Relaxed structures from a DFT study of gaseous NiOBr; name: bromooxonickel

They can include metastable forms and fragments. An ion may have rearranged or come apart. Learned potentials proposed many of the starting structures.

The neutral form of NiOBr (1 Br, 1 Ni and 1 O atoms, quartet), relaxed in ωB97X-D3(BJ):
3
pbc="F F F"
Ni -0.122 -0.147 -0.053
O -1.169 -1.322 -0.512
Br 1.291 1.468 0.565

The cation of NiOBr (1 Br, 1 Ni and 1 O atoms, charge +1, triplet), relaxed in ωB97X-D3(BJ):
3
pbc="F F F"
Ni 0.721 -0.051 -1.413
O -0.401 -0.382 -0.058
Br -0.32 0.433 1.471

The anion of NiOBr (1 Br, 1 Ni and 1 O atoms, charge -1, triplet), relaxed in ωB97X-D3(BJ):
3
pbc="F F F"
Ni -0.147 -0.155 -0.064
O -1.238 -1.295 -0.527
Br 1.385 1.45 0.59
